Computed properties of LaPd4Ge2 (P42/mnm)

The starting structure is a guess, made by putting other elements into a known structure and scaling its cell.

Method
The geometry is from r2SCAN (our DFT code, 500 eV cutoff) under symmetry constraints. Single-point runs followed with the hybrid HSE06 (our DFT code). Values from PBEsol (our DFT code) and the machine-learned potential PET-OMat-S follow a separate relaxation.

Computing times, on virtual CPUs of a shared AMD EPYC server
Method | k-points | One run
r2SCAN (our DFT code) | 4×4×8 | 1.7 min on 1 CPU
r2SCAN (VASP) | 4×4×8 | not given
PBEsol (our DFT code) | 4×4×8 | 66 s on 1 CPU
MS-B86bl (VASP) | 4×4×8 | not given
HSE06 (our DFT code) | 4×4×8 | 2.6 min on 8 CPUs
PET-OMat-S | n/a | under 1 s on 1 CPU
One run is the wall time to compute the 14-atom cell from scratch, at fixed geometry with those k-points, plus any analysis of its bands, orbitals and charges, which differs between methods.

HSE06 tends to make a metal's bands too wide and its moments too large, so a GGA is often nearer to measurement. The density of states is a broadened average over interpolated bands, and can be 20% or more from the value at the Fermi level itself.

Structure
The crystal is tetragonal, P42/mnm (No. 136), with a = 7.938 Å, c = 3.939 Å. Its sites are Ge 4f (0.279, 0.279, 0); Pd 8i (0.163, 0.586, 0); La 2a (0, 0, 0).

Properties
Property | Method and value
Formation energy (eV/atom) | r2SCAN gives −0.760, PBEsol gives −0.774, PET-OMat-S gives −0.749
Volume per atom (Å³) | r2SCAN gives 17.73, PBEsol gives 17.24, PET-OMat-S gives 18.10
Bulk modulus (GPa) | PBEsol gives 146, PET-OMat-S gives 121
Density of states within 0.4 eV of E_F (states/eV per atom) | r2SCAN gives 0.52, HSE06 gives 0.43, PBEsol gives 0.54
Shear modulus (GPa) | PBEsol gives 52, PET-OMat-S gives 42
Debye temperature from elasticity (K) | PBEsol gives 298, PET-OMat-S gives 270
Highest phonon at Γ (cm⁻¹) | PBEsol gives 232, PET-OMat-S gives 213

It has no band gap in r2SCAN. It has none in HSE06 either.

Stability
At 0 K, PBEsol finds no imaginary vibration at the zone centre.